Relaxed surfaces of Mn3SiOs2 (Immm)

Miller indices refer to the conventional cell with roughly a = 4.1 Å, b = 12.3 Å, c = 5.9 Å. A slab's termination, or an adsorbate's site, needn't be the most stable one. Unless it was free, the lattice is the bulk crystal's, which may come from another functional.

A (100) slab (30 Mn, 20 Os and 10 Si atoms, net moment 3.6 μB), relaxed in r2SCAN:
60
Lattice="6.1135 0 0 0 12.4651 0 0 0 22.6123" pbc="T T F"
Mn 0 0 6.606
Mn 3.057 0 6.737
Mn 1.644 6.233 6.962
Mn 4.47 6.233 6.962
Mn 0 4.138 7.132
Mn 0 8.327 7.132
Si 3.057 3.97 7.247
Si 3.057 8.495 7.247
Os 1.498 2.045 7.319
Os 4.615 2.045 7.319
Os 1.498 10.42 7.319
Os 4.615 10.42 7.319
Mn 1.418 0 9.07
Mn 4.695 0 9.07
Mn 3.057 6.233 9.1
Mn 0 6.233 9.155
Mn 3.057 1.944 9.283
Si 0 2.202 9.266
Os 1.574 4.156 9.277
Os 4.539 4.156 9.277
Os 1.574 8.309 9.277
Os 4.539 8.309 9.277
Si 0 10.263 9.266
Mn 3.057 10.521 9.283
Mn 0 0 11.306
Mn 3.057 0 11.306
Os 1.465 2.112 11.306
Os 4.649 2.112 11.306
Si 3.057 4.056 11.306
Mn 0 4.333 11.306
Mn 1.655 6.233 11.306
Mn 4.459 6.233 11.306
Mn 0 8.132 11.306
Si 3.057 8.409 11.306
Os 1.465 10.353 11.306
Os 4.649 10.353 11.306
Mn 3.057 1.944 13.329
Si 0 2.202 13.347
Os 1.574 4.156 13.336
Os 4.539 4.156 13.336
Os 1.574 8.309 13.336
Os 4.539 8.309 13.336
Si 0 10.263 13.347
Mn 3.057 10.521 13.329
Mn 1.418 0 13.543
Mn 4.695 0 13.543
Mn 0 6.233 13.458
Mn 3.057 6.233 13.512
Os 1.498 2.045 15.293
Os 4.615 2.045 15.293
Os 1.498 10.42 15.293
Os 4.615 10.42 15.293
Si 3.057 3.97 15.365
Si 3.057 8.495 15.365
Mn 0 4.138 15.48
Mn 0 8.327 15.48
Mn 1.644 6.233 15.65
Mn 4.47 6.233 15.65
Mn 3.057 0 15.875
Mn 0 0 16.006

A (132) slab (30 Mn, 20 Os and 10 Si atoms, net moment 2.9 μB), relaxed in r2SCAN:
60
Lattice="7.2404 0 0 0.2409 10.2512 0 0 0 23.0146" pbc="T T F"
Mn 1.473 6.893 6.998
Mn 1.302 1.792 7.14
Mn 1.535 4.427 7.099
Mn 3.617 0.09 7.153
Mn 6.23 3.547 7.182
Mn 1.412 9.411 7.226
Si 4.002 5.22 7.309
Si 6.066 8.698 7.258
Os 6.081 0.887 7.414
Os 3.739 2.747 7.37
Os 6.247 6.209 7.415
Os 3.852 7.69 7.471
Mn 0.277 7.715 9.249
Si 4.747 1.711 9.317
Mn 2.358 3.437 9.32
Os 2.382 0.841 9.409
Mn 7.244 2.47 9.412
Mn 0.14 5.101 9.374
Os 2.582 6.006 9.36
Si 2.706 8.568 9.43
Os 5.021 9.435 9.438
Mn 7.476 10.187 9.388
Os 4.911 4.263 9.462
Mn 5.125 6.832 9.541
Mn 6.032 0.848 11.388
Os 3.643 2.512 11.439
Si 3.594 5.065 11.442
Mn 1.221 6.728 11.407
Mn 6.07 3.333 11.507
Os 3.711 7.606 11.532
Mn 6.191 8.459 11.507
Os 1.43 9.311 11.482
Si 1.307 1.601 11.573
Os 1.257 4.154 11.576
Mn 6.108 5.818 11.627
Mn 3.92 10.189 11.608
Mn 7.257 10.086 13.474
Mn 4.761 1.565 13.641
Os 7.229 2.403 13.552
Mn 4.897 4.196 13.603
Os 2.518 5.825 13.606
Mn 4.906 6.731 13.627
Os 7.361 7.482 13.576
Si 2.435 8.35 13.585
Os 2.318 0.66 13.654
Mn 2.542 3.229 13.695
Si 0.153 4.955 13.698
Mn 4.864 9.202 13.766
Os 1.289 9.228 15.543
Os 5.894 0.457 15.6
Os 1.161 3.919 15.645
Os 6.06 5.779 15.601
Si 0.898 1.446 15.705
Mn 5.911 3.119 15.832
Mn 3.73 7.506 15.789
Si 6.316 8.219 15.756
Mn 3.365 2.239 15.916
Mn 3.598 4.874 15.874
Mn 1.283 6.576 15.862
Mn 3.668 10.024 16.017

A (110) slab (36 Mn, 24 Os and 12 Si atoms, net moment 5 μB), relaxed in r2SCAN:
72
Lattice="7.2404 0 0 -2.0785 11.0839 0 0 0 26.1057" pbc="T T F"
Mn 1.215 9.394 6.643
Mn 3.992 10.168 7.154
Mn 2.534 2.245 7.76
Mn 4.921 7.648 7.76
Si -0.719 10.513 8.005
Si 3.99 4.897 8.136
Os 3.76 0.06 8.496
Mn 1.543 5.973 8.486
Os 4.909 2.75 8.644
Os 0.115 8.193 8.579
Mn 0.215 3.305 8.744
Os -1.013 5.59 8.672
Mn 6.318 0.747 8.792
Mn 2.652 8.697 8.935
Os 1.32 1.109 9.831
Os 5.094 9.481 9.764
Os 2.499 3.906 9.86
Os 3.748 6.589 9.879
Mn 0.455 9.918 10.43
Si 3.62 1.764 10.454
Si -1.197 7.229 10.46
Mn 5.063 4.379 10.563
Mn 2.869 10.645 10.92
Mn 6.146 2.137 11.026
Mn 0.242 5.034 10.973
Mn 1.395 7.56 10.964
Mn 3.742 8.385 11.672
Mn 1.187 2.825 11.756
Si 2.691 5.444 11.832
Si -1.932 11.046 11.756
Os -0.938 8.827 12.342
Os 2.483 0.588 12.393
Os 5.037 6.133 12.439
Os 3.712 3.266 12.451
Mn 1.537 9.391 12.996
Mn 4.9 1.09 13.053
Mn 6.185 3.872 13.11
Mn 0.241 6.632 13.053
Os 0.078 1.592 13.713
Os 2.685 7.13 13.667
Os 4.01 9.997 13.654
Os 1.419 4.436 13.764
Si 2.413 2.217 14.35
Si 5.032 7.819 14.274
Mn 3.981 4.879 14.434
Mn -0.705 10.438 14.35
Mn 3.655 0.043 15.08
Mn -0.913 5.703 15.141
Mn 0.239 8.229 15.133
Mn 4.853 2.619 15.186
Mn 2.66 8.885 15.542
Si 1.679 6.034 15.645
Si 6.18 0.416 15.652
Mn 0.027 3.345 15.676
Os 3.975 6.675 16.227
Os 5.224 9.357 16.246
Os 1.241 1.071 16.275
Os 2.628 3.783 16.341
Mn 5.07 4.566 17.17
Mn 3.483 1.432 17.314
Os 1.495 7.674 17.434
Mn 0.267 9.958 17.362
Os 0.366 5.07 17.527
Os 2.814 10.513 17.462
Os 6.041 2.12 17.61
Mn -1.061 7.291 17.62
Si 3.733 8.366 17.969
Si 1.201 2.75 18.101
Mn 2.802 5.615 18.346
Mn -2.052 11.018 18.346
Mn 3.731 3.096 18.952
Mn 6.508 3.869 19.462
